Relaxed structures from a DFT study of Ca on Re's site at the I2 stacking fault on (0001) in Re (P63/mmc)

They can include metastable forms and reference structures, such as a clean host or a free molecule. Learned potentials proposed many of the starting structures, and made any amorphous part.

A guest at one site (CaRe143), relaxed in r2SCAN:
144
Lattice="8.2762 -4.7783 0 0 9.5565 0 -1.3794 -0.7964 26.7764" pbc="T T T"
Re 6.895 -3.983 2.205
Re 2.755 -1.593 2.207
Re 5.514 -1.596 2.227
Re 1.376 0.795 2.247
Re 4.134 0.795 2.206
Re 6.894 0.794 2.205
Re -0.002 3.183 2.207
Re 2.756 3.183 2.206
Re 5.516 3.184 2.23
Re 1.375 5.573 2.227
Re 4.135 5.573 2.205
Re -0.002 7.963 2.205
Re 4.136 -2.389 4.437
Re 6.9 -2.39 4.43
Re -0.006 -0.003 4.439
Re 2.765 -0.003 4.44
Re 5.517 0.003 4.434
Re 1.38 2.396 4.44
Re 4.136 2.388 4.431
Re 6.9 2.389 4.437
Re -0.001 4.776 4.437
Re 2.761 4.776 4.434
Re 5.519 4.782 4.437
Re 1.38 7.17 4.43
Re 5.513 -1.596 6.646
Re 1.377 0.795 6.631
Re 6.893 0.795 6.647
Re 5.517 3.185 6.645
Re 1.374 5.572 6.646
Re 4.134 5.572 6.647
Re 6.888 -3.978 6.696
Re 2.755 -1.603 6.695
Re 4.142 0.799 6.696
Re -0.011 3.187 6.695
Re 2.763 3.188 6.696
Re -0.001 7.954 6.696
Re -0.021 -0.012 8.804
Re 2.779 -0.012 8.803
Re 1.379 2.413 8.803
Re 4.187 -2.398 8.882
Re 6.944 -2.416 8.93
Re 5.552 -0.035 8.881
Re 4.091 2.362 8.927
Re 6.849 2.378 8.882
Re 5.484 4.742 8.882
Re 0.016 4.825 8.882
Re 2.746 4.826 8.881
Re 1.38 7.222 8.93
Re 6.763 -3.972 11.129
Re 2.811 -1.711 11.131
Re 4.271 0.807 11.127
Re 6.898 0.793 11.149
Re -0.076 3.29 11.131
Re 2.835 3.295 11.127
Re 4.135 5.577 11.149
Re -0.059 7.843 11.129
Re 5.519 -1.595 11.171
Re 5.512 3.183 11.171
Re 1.378 5.576 11.171
Ca 1.379 0.796 11.256
Re 4.042 -0.739 13.313
Re 1.381 3.87 13.313
Re 6.997 4.039 13.312
Re 5.454 -3.143 13.403
Re 6.83 -0.764 13.404
Re 5.582 1.635 13.403
Re 4.207 4.017 13.403
Re 0.005 6.295 13.403
Re 2.753 6.297 13.404
Re 1.38 -0.904 13.558
Re -0.093 1.647 13.558
Re 2.853 1.647 13.559
Re 4.128 -2.379 15.619
Re 6.883 -2.383 15.64
Re 5.501 0.002 15.623
Re 4.15 2.396 15.637
Re 6.904 2.4 15.626
Re 0.003 4.764 15.619
Re 2.752 4.763 15.623
Re 5.53 4.779 15.626
Re 1.377 7.152 15.64
Re 0 0 15.667
Re 2.754 0 15.671
Re 1.377 2.385 15.671
Re 5.516 -3.188 17.867
Re 1.382 -0.801 17.876
Re 4.152 -0.8 17.891
Re 6.903 -0.788 17.865
Re -0.003 1.597 17.876
Re 2.769 1.598 17.877
Re 5.523 1.59 17.868
Re 1.383 3.996 17.891
Re 4.139 3.988 17.868
Re 6.89 3.978 17.89
Re -0.003 6.371 17.867
Re 2.769 6.373 17.865
Re 4.135 -2.391 20.086
Re 6.891 -2.386 20.085
Re 0.001 0.001 20.092
Re 2.758 0.001 20.078
Re 5.517 0.003 20.079
Re 1.38 2.388 20.078
Re 4.145 2.393 20.096
Re 6.9 2.388 20.078
Re -0.003 4.776 20.086
Re 2.761 4.777 20.079
Re 5.518 4.781 20.078
Re 1.379 7.161 20.085
Re 5.521 -3.184 22.321
Re 1.384 -0.796 22.322
Re 4.141 -0.793 22.315
Re 6.898 -0.796 22.323
Re 0.002 1.597 22.322
Re 2.762 1.595 22.323
Re 5.523 1.595 22.324
Re 1.384 3.983 22.315
Re 4.142 3.986 22.324
Re 6.899 3.983 22.317
Re 0.003 6.373 22.321
Re 2.759 6.372 22.323
Re 4.136 -2.39 24.526
Re 6.896 -2.392 24.541
Re -0.001 0 24.525
Re 2.757 0 24.546
Re 5.516 -0.002 24.539
Re 1.378 2.388 24.546
Re 4.137 2.389 24.524
Re 6.896 2.388 24.546
Re -0.002 4.777 24.526
Re 2.756 4.778 24.539
Re 5.516 4.778 24.546
Re 1.377 7.168 24.541
Re 2.763 -3.181 26.766
Re 5.517 -3.183 26.771
Re -1.374 -0.793 26.762
Re 1.379 -0.793 26.761
Re 4.141 -0.796 26.769
Re 0.002 1.591 26.761
Re 2.763 1.595 26.77
Re 5.517 1.595 26.767
Re -1.374 3.983 26.766
Re 1.381 3.984 26.769
Re 4.14 3.981 26.767
Re 0.002 6.369 26.771

A guest at one site (CaRe143), relaxed in r2SCAN:
144
Lattice="8.2762 -4.7783 0 0 9.5565 0 -1.3794 -0.7964 26.7764" pbc="T T T"
Re 4.141 -2.389 -0.002
Re 0.003 0.002 0.018
Re 4.139 2.39 -0.001
Re 0.001 4.78 -0.002
Re 6.887 -3.981 2.212
Re 2.753 -1.594 2.195
Re 5.516 -1.595 2.209
Re 1.384 0.799 2.21
Re 4.135 0.793 2.211
Re 6.892 0.795 2.211
Re -0.004 3.181 2.195
Re 2.754 3.184 2.211
Re 5.516 3.185 2.195
Re 1.376 5.574 2.209
Re 4.135 5.571 2.211
Re -0.004 7.955 2.212
Re 4.13 -2.382 4.424
Re 0 0 4.377
Re 5.518 0 4.425
Re 4.147 2.394 4.426
Re 0.002 4.768 4.424
Re 2.759 4.778 4.425
Re 6.899 -2.384 4.462
Re 2.762 -0.004 4.462
Re 1.378 2.394 4.462
Re 6.893 2.389 4.463
Re 5.515 4.775 4.463
Re 1.385 7.166 4.462
Re 6.877 -3.972 6.578
Re 1.397 0.807 6.579
Re -0.001 7.941 6.578
Re 2.722 -1.574 6.736
Re 5.481 -1.588 6.656
Re 4.16 0.82 6.653
Re 6.903 0.762 6.651
Re -0.002 3.145 6.736
Re 2.79 3.193 6.653
Re 5.549 3.204 6.736
Re 1.365 5.54 6.656
Re 4.111 5.598 6.651
Re 4.137 -2.386 8.917
Re 6.819 -2.317 8.894
Re 2.865 0.034 8.894
Re 5.522 0.001 8.907
Re 6.877 2.285 8.892
Re 4.142 2.391 8.917
Re 1.462 2.464 8.894
Re 0.002 4.775 8.917
Re 2.762 4.782 8.907
Re 5.417 4.813 8.892
Re 1.403 7.064 8.894
Ca 0.003 0.002 9.03
Re 2.661 -1.536 11.075
Re 0.001 3.072 11.075
Re 5.616 3.242 11.072
Re 5.452 -1.571 11.165
Re 6.907 0.727 11.166
Re 4.193 0.841 11.166
Re 2.824 3.211 11.166
Re 1.366 5.507 11.165
Re 4.083 5.618 11.166
Re 6.799 -3.925 11.32
Re 1.479 0.854 11.32
Re 0 7.85 11.32
Re 5.495 -3.173 13.407
Re 1.387 -0.799 13.448
Re 4.123 -0.792 13.371
Re 6.907 -0.814 13.367
Re 0.001 1.601 13.448
Re 2.783 1.607 13.405
Re 5.529 1.608 13.371
Re 1.375 3.967 13.371
Re 4.157 3.985 13.371
Re 6.891 3.979 13.441
Re -0.001 6.345 13.407
Re 2.749 6.388 13.367
Re 6.89 -2.385 15.646
Re 2.762 0.001 15.645
Re 5.516 0 15.631
Re 1.382 2.392 15.645
Re 6.895 2.384 15.643
Re 2.758 4.777 15.631
Re 5.512 4.779 15.643
Re 1.38 7.16 15.646
Re 4.133 -2.388 15.652
Re -0.003 -0.001 15.661
Re 4.139 2.39 15.652
Re -0.002 4.773 15.652
Re 5.521 -3.186 17.85
Re 5.516 1.591 17.849
Re 4.136 3.981 17.849
Re 0.002 6.375 17.85
Re 1.385 -0.797 17.858
Re 4.145 -0.796 17.851
Re 6.899 -0.791 17.858
Re 0.003 1.598 17.858
Re 2.759 1.593 17.861
Re 1.383 3.988 17.851
Re 6.896 3.982 17.871
Re 2.764 6.371 17.858
Re 4.137 -2.389 20.084
Re 6.895 -2.391 20.086
Re 0 0 20.08
Re 2.758 -0.002 20.089
Re 5.515 0 20.089
Re 1.377 2.389 20.089
Re 4.139 2.39 20.082
Re 6.895 2.386 20.088
Re -0.001 4.777 20.084
Re 2.758 4.776 20.089
Re 5.514 4.779 20.088
Re 1.377 7.167 20.086
Re 5.521 -3.185 22.316
Re 1.382 -0.795 22.317
Re 4.142 -0.796 22.31
Re 6.901 -0.795 22.299
Re 0.003 1.594 22.317
Re 2.76 1.593 22.301
Re 5.518 1.595 22.316
Re 1.381 3.985 22.31
Re 4.14 3.982 22.316
Re 6.899 3.983 22.294
Re 0.002 6.374 22.316
Re 2.762 6.374 22.299
Re 4.135 -2.392 24.537
Re 6.895 -2.386 24.54
Re -0.005 -0.003 24.531
Re 2.756 0 24.533
Re 5.516 -0.002 24.534
Re 1.378 2.387 24.533
Re 4.131 2.385 24.544
Re 6.894 2.39 24.528
Re -0.004 4.777 24.537
Re 2.756 4.778 24.534
Re 5.517 4.775 24.528
Re 1.381 7.165 24.54
Re 5.52 -3.184 26.753
Re 1.382 -0.796 26.754
Re 4.14 -0.794 26.758
Re 0.002 1.594 26.754
Re 5.52 1.594 26.752
Re 1.382 3.983 26.758
Re 4.141 3.983 26.752
Re 0.002 6.372 26.753

A guest at one site (CaRe143), relaxed in r2SCAN:
144
Lattice="8.2762 -4.7783 0 0 9.5565 0 -1.3794 -0.7964 26.7764" pbc="T T T"
Re 6.886 -3.979 2.223
Re 2.756 -1.604 2.223
Re 5.522 -1.599 2.21
Re 1.376 0.795 2.165
Re 4.144 0.8 2.224
Re 6.895 0.795 2.195
Re -0.011 3.189 2.223
Re 2.765 3.189 2.224
Re 5.506 3.179 2.212
Re 1.376 5.582 2.21
Re 4.136 5.574 2.195
Re -0.003 7.953 2.223
Re -0.039 -0.022 4.311
Re 2.798 -0.021 4.31
Re 1.381 2.434 4.31
Re 4.18 -2.401 4.432
Re 5.552 -0.029 4.431
Re 6.856 2.376 4.431
Re 5.485 4.749 4.431
Re 0.011 4.821 4.432
Re 2.751 4.823 4.431
Re 6.949 -2.419 4.519
Re 4.088 2.36 4.521
Re 1.379 7.227 4.519
Ca 1.377 0.795 6.647
Re 6.793 -4.017 6.694
Re 2.837 -1.662 6.696
Re 5.531 -1.604 6.693
Re 4.236 0.76 6.695
Re 6.894 0.793 6.691
Re 5.503 3.177 6.693
Re -0.021 3.288 6.696
Re 2.777 3.288 6.695
Re 1.377 5.592 6.693
Re 4.134 5.574 6.691
Re -0.082 7.891 6.694
Re 4.173 -2.392 8.93
Re 6.948 -2.417 8.869
Re 5.542 -0.023 8.931
Re 4.09 2.361 8.867
Re 6.866 2.384 8.932
Re 0.015 4.81 8.93
Re 2.751 4.811 8.931
Re 5.498 4.754 8.932
Re 1.381 7.226 8.869
Re -0.022 -0.012 9.029
Re 2.783 -0.012 9.031
Re 1.381 2.416 9.031
Re 6.89 -3.981 11.164
Re 2.76 -1.599 11.163
Re 5.529 -1.6 11.174
Re 1.379 0.796 11.24
Re 4.145 0.797 11.164
Re 6.897 0.797 11.184
Re -0.005 3.19 11.163
Re 2.763 3.191 11.164
Re 5.506 3.179 11.171
Re 1.379 5.588 11.174
Re 4.138 5.574 11.184
Re -0.003 7.957 11.164
Re 5.515 -3.185 13.4
Re 1.38 -0.802 13.4
Re 4.139 -0.797 13.385
Re 6.896 -0.792 13.397
Re -0.005 1.596 13.4
Re 2.766 1.597 13.402
Re 5.521 1.592 13.398
Re 1.379 3.983 13.385
Re 4.14 3.985 13.398
Re 6.897 3.982 13.383
Re -0.001 6.368 13.4
Re 2.762 6.368 13.397
Re 4.136 -2.389 15.638
Re 6.892 -2.389 15.643
Re -0.004 -0.002 15.641
Re 2.758 0 15.636
Re 5.515 -0.001 15.636
Re 1.379 2.389 15.636
Re 4.14 2.39 15.646
Re 6.896 2.389 15.636
Re -0.001 4.776 15.638
Re 2.756 4.777 15.636
Re 5.516 4.777 15.636
Re 1.378 7.163 15.643
Re 5.519 -3.184 17.845
Re 6.898 -0.796 17.849
Re 2.76 1.594 17.848
Re 5.521 1.594 17.849
Re 4.141 3.984 17.849
Re 0.002 6.371 17.845
Re 2.76 6.372 17.849
Re 1.382 -0.795 17.85
Re 4.14 -0.795 17.852
Re 0.002 1.594 17.85
Re 1.382 3.982 17.852
Re 6.899 3.983 17.854
Re 4.137 -2.391 20.079
Re 6.896 -2.391 20.085
Re -0.001 -0.001 20.077
Re 2.757 -0.001 20.086
Re 5.517 -0.002 20.081
Re 1.378 2.388 20.086
Re 4.138 2.389 20.079
Re 6.896 2.388 20.086
Re -0.002 4.778 20.079
Re 2.757 4.778 20.081
Re 5.516 4.778 20.086
Re 1.377 7.168 20.085
Re 5.518 -3.184 22.309
Re 1.382 -0.794 22.293
Re 4.141 -0.796 22.298
Re 6.9 -0.795 22.299
Re 0.003 1.594 22.293
Re 2.763 1.595 22.306
Re 5.519 1.594 22.299
Re 1.382 3.984 22.298
Re 4.14 3.983 22.299
Re 6.9 3.984 22.292
Re 0.002 6.371 22.309
Re 2.761 6.373 22.299
Re 4.133 -2.389 24.537
Re 6.894 -2.391 24.532
Re 2.756 0 24.53
Re 5.515 -0.002 24.531
Re 1.378 2.387 24.53
Re 4.138 2.389 24.538
Re 6.895 2.388 24.531
Re -0.002 4.774 24.537
Re 2.756 4.777 24.531
Re 5.515 4.777 24.531
Re 1.376 7.166 24.532
Re -0.003 -0.002 24.554
Re 5.521 -3.185 26.734
Re 2.76 1.594 26.735
Re 0.002 6.374 26.734
Re 2.763 -3.185 26.753
Re 1.388 -0.797 26.756
Re 4.142 -0.797 26.751
Re 0.003 1.6 26.756
Re 5.517 1.594 26.752
Re -1.376 3.985 26.753
Re 1.381 3.985 26.751
Re 4.139 3.981 26.752
Re 6.894 3.98 26.755

A guest at one site (CaRe143), relaxed in r2SCAN:
144
Lattice="8.2762 -4.7783 0 0 9.5565 0 -1.3794 -0.7964 26.7764" pbc="T T T"
Re 6.953 -2.419 0.062
Re 4.097 2.365 0.051
Re 1.382 7.231 0.062
Re 6.79 -4.025 2.229
Re 2.839 -1.659 2.23
Re 5.531 -1.602 2.225
Ca 1.366 0.789 2.212
Re 4.229 0.753 2.229
Re 6.894 0.794 2.228
Re 5.494 3.172 2.226
Re -0.017 3.289 2.23
Re 2.767 3.286 2.229
Re 1.378 5.591 2.225
Re 4.135 5.574 2.228
Re -0.091 7.893 2.229
Re 6.946 -2.418 4.399
Re 4.094 2.364 4.404
Re 1.378 7.225 4.399
Re 4.177 -2.398 4.481
Re 5.546 -0.03 4.48
Re 6.857 2.377 4.482
Re 5.487 4.75 4.482
Re 0.011 4.817 4.481
Re 2.747 4.818 4.48
Re -0.033 -0.019 4.59
Re 2.788 -0.014 4.586
Re 1.382 2.421 4.586
Re 6.887 -3.981 6.692
Re 2.756 -1.602 6.69
Re 5.523 -1.599 6.711
Re 4.142 0.797 6.69
Re 6.895 0.795 6.721
Re -0.01 3.188 6.69
Re 2.761 3.189 6.69
Re 5.505 3.178 6.71
Re 1.377 5.583 6.711
Re 4.136 5.574 6.721
Re -0.004 7.955 6.692
Re 1.377 0.795 6.759
Re 4.143 -2.387 8.925
Re 6.902 -2.389 8.938
Re -0.006 -0.004 8.926
Re 2.766 -0.003 8.928
Re 5.519 -0.002 8.925
Re 1.381 2.397 8.928
Re 4.137 2.388 8.938
Re 6.896 2.39 8.926
Re 0.004 4.781 8.925
Re 2.758 4.781 8.925
Re 5.518 4.777 8.926
Re 1.382 7.172 8.938
Re 1.379 0.796 11.148
Re 6.895 -3.984 11.17
Re 2.76 -1.593 11.172
Re 5.516 -1.591 11.16
Re 4.139 0.796 11.17
Re 6.897 0.795 11.169
Re 0.001 3.186 11.172
Re 2.759 3.186 11.17
Re 5.518 3.186 11.161
Re 1.38 5.573 11.16
Re 4.137 5.576 11.169
Re -0.002 7.963 11.17
Re 5.517 -3.184 13.379
Re 1.38 -0.794 13.384
Re 4.14 -0.796 13.384
Re 6.896 -0.798 13.384
Re 0.003 1.592 13.384
Re 2.76 1.593 13.383
Re 5.519 1.593 13.382
Re 1.38 3.983 13.384
Re 4.139 3.983 13.382
Re 6.896 3.981 13.386
Re 0.001 6.37 13.379
Re 2.757 6.371 13.384
Re 4.137 -2.39 15.626
Re 6.896 -2.391 15.628
Re -0.001 0 15.625
Re 2.757 -0.001 15.631
Re 5.517 0 15.625
Re 1.378 2.389 15.631
Re 4.137 2.388 15.625
Re 6.896 2.388 15.63
Re -0.001 4.778 15.626
Re 2.759 4.778 15.625
Re 5.516 4.778 15.63
Re 1.377 7.168 15.628
Re 5.519 -3.183 17.848
Re 1.382 -0.794 17.832
Re 4.142 -0.795 17.837
Re 6.899 -0.795 17.834
Re 0.004 1.594 17.832
Re 2.763 1.595 17.845
Re 5.52 1.593 17.837
Re 1.382 3.984 17.837
Re 4.14 3.984 17.837
Re 6.9 3.983 17.829
Re 0.003 6.371 17.848
Re 2.761 6.373 17.834
Re 4.134 -2.388 20.073
Re 6.896 -2.39 20.07
Re -0.001 -0.001 20.09
Re 2.758 0.001 20.069
Re 5.518 -0.001 20.07
Re 1.38 2.388 20.069
Re 4.14 2.39 20.074
Re 6.897 2.389 20.069
Re -0.001 4.774 20.073
Re 2.758 4.779 20.07
Re 5.518 4.778 20.069
Re 1.378 7.167 20.07
Re 5.521 -3.183 22.27
Re 1.388 -0.796 22.294
Re 4.142 -0.796 22.291
Re 6.901 -0.793 22.295
Re 0.004 1.6 22.294
Re 2.762 1.595 22.275
Re 5.519 1.594 22.291
Re 1.381 3.986 22.291
Re 4.14 3.983 22.291
Re 6.895 3.981 22.296
Re 0.004 6.373 22.27
Re 2.764 6.373 22.295
Re 4.144 -2.394 24.525
Re 6.886 -2.388 24.537
Re -0.001 0 24.479
Re 2.764 0.003 24.538
Re 5.517 -0.001 24.51
Re 1.385 2.393 24.538
Re 4.128 2.383 24.524
Re 6.896 2.379 24.537
Re -0.001 4.786 24.525
Re 2.758 4.778 24.51
Re 5.508 4.782 24.537
Re 1.375 7.158 24.537
Re 1.419 -0.812 26.634
Re 0.007 1.635 26.634
Re 6.86 3.96 26.628
Re 2.802 -3.196 26.744
Re 4.173 -0.826 26.746
Re 5.479 1.579 26.743
Re -1.367 4.024 26.744
Re 1.371 4.027 26.746
Re 4.107 3.955 26.743

A guest at one site (CaRe143), relaxed in r2SCAN:
144
Lattice="8.2762 -4.7783 0 0 9.5565 0 -1.3794 -0.7964 26.7764" pbc="T T T"
Ca 0.017 0.01 0.008
Re 2.702 -1.564 2.157
Re -0.003 3.122 2.157
Re 5.557 3.208 2.171
Re 5.475 -1.583 2.253
Re 4.169 0.822 2.253
Re 6.905 0.752 2.25
Re 2.796 3.199 2.253
Re 1.367 5.533 2.253
Re 4.104 5.603 2.25
Re 6.857 -3.967 2.363
Re 1.416 0.818 2.371
Re -0.007 7.922 2.363
Re 4.129 -2.384 4.47
Re 6.899 -2.38 4.46
Re -0.002 -0.001 4.514
Re 2.767 -0.005 4.461
Re 5.517 -0.001 4.487
Re 1.379 2.398 4.461
Re 4.147 2.394 4.471
Re 6.89 2.384 4.46
Re 0 4.768 4.47
Re 2.758 4.778 4.487
Re 5.51 4.775 4.46
Re 1.388 7.164 4.46
Re 6.889 -3.981 6.703
Re 2.755 -1.596 6.73
Re 5.512 -1.595 6.703
Re 1.381 0.797 6.7
Re 4.136 0.796 6.707
Re 6.895 0.793 6.706
Re -0.004 3.184 6.73
Re 2.757 3.184 6.707
Re 5.513 3.183 6.724
Re 1.375 5.571 6.703
Re 4.134 5.575 6.706
Re -0.003 7.957 6.703
Re 4.141 -2.39 8.918
Re 6.898 -2.388 8.917
Re 0 0 8.9
Re 2.759 0 8.918
Re 5.519 0 8.919
Re 1.38 2.389 8.918
Re 4.137 2.388 8.917
Re 6.896 2.39 8.918
Re 0.001 4.781 8.918
Re 2.759 4.779 8.919
Re 5.518 4.777 8.918
Re 1.381 7.167 8.917
Re 6.897 -3.983 11.168
Re 2.759 -1.592 11.156
Re 5.518 -1.596 11.168
Re 1.379 0.796 11.171
Re 4.138 0.794 11.166
Re 6.896 0.797 11.167
Re 0.001 3.186 11.156
Re 2.756 3.187 11.166
Re 5.513 3.183 11.157
Re 1.377 5.576 11.168
Re 4.139 5.574 11.167
Re -0.001 7.965 11.168
Re 5.52 -3.189 13.383
Re 1.379 -0.795 13.381
Re 4.138 -0.798 13.379
Re 6.898 -0.797 13.375
Re 0.001 1.592 13.381
Re 2.759 1.593 13.377
Re 5.519 1.594 13.382
Re 1.378 3.983 13.379
Re 4.14 3.982 13.382
Re 6.896 3.981 13.37
Re -0.001 6.375 13.383
Re 2.759 6.372 13.375
Re 4.138 -2.39 15.619
Re 6.896 -2.388 15.625
Re -0.003 -0.002 15.612
Re 2.757 -0.001 15.619
Re 5.517 0 15.618
Re 1.377 2.388 15.619
Re 4.133 2.386 15.624
Re 6.895 2.39 15.614
Re -0.001 4.779 15.619
Re 2.758 4.778 15.618
Re 5.517 4.776 15.614
Re 1.38 7.166 15.625
Re 5.522 -3.184 17.833
Re 1.382 -0.795 17.833
Re 4.141 -0.796 17.834
Re 6.899 -0.792 17.841
Re 0.002 1.595 17.833
Re 2.759 1.593 17.841
Re 5.519 1.595 17.833
Re 1.382 3.984 17.834
Re 4.141 3.982 17.833
Re 0.004 6.374 17.833
Re 2.764 6.371 17.841
Re 6.9 3.984 17.862
Re 6.895 -2.393 20.046
Re 4.139 2.389 20.049
Re 1.375 7.168 20.046
Re 4.135 -2.39 20.064
Re 0.006 0.003 20.066
Re 2.759 0.001 20.062
Re 5.518 -0.003 20.062
Re 1.38 2.389 20.062
Re 6.895 2.382 20.064
Re -0.002 4.776 20.064
Re 2.757 4.78 20.062
Re 5.51 4.78 20.064
Re 6.899 3.983 22.239
Re 5.522 -3.176 22.308
Re 1.388 -0.799 22.306
Re 4.139 -0.795 22.279
Re 6.898 -0.804 22.288
Re 0.002 1.602 22.306
Re 2.77 1.599 22.287
Re 5.514 1.591 22.308
Re 1.381 3.983 22.279
Re 4.135 3.98 22.308
Re 0.011 6.37 22.308
Re 2.753 6.376 22.288
Re 0.033 0.019 24.405
Re 6.89 2.354 24.412
Re 5.484 4.79 24.412
Re 4.097 -2.381 24.513
Re 2.788 0.027 24.514
Re 5.528 -0.042 24.516
Re 1.418 2.401 24.514
Re -0.013 4.738 24.513
Re 2.727 4.808 24.516
Re 6.896 -2.448 24.602
Re 4.177 2.412 24.591
Re 1.327 7.196 24.602
Re 2.747 -3.177 26.772
Re 5.437 -3.119 26.766
Re 1.486 -0.752 26.768
Re 4.14 -0.795 26.769
Re 5.512 1.495 26.767
Re 2.783 1.607 26.772
Re 0.092 1.663 26.768
Re -1.378 3.967 26.772
Re 1.382 3.983 26.769
Re 4.051 4.026 26.767
Re 0.017 6.268 26.766
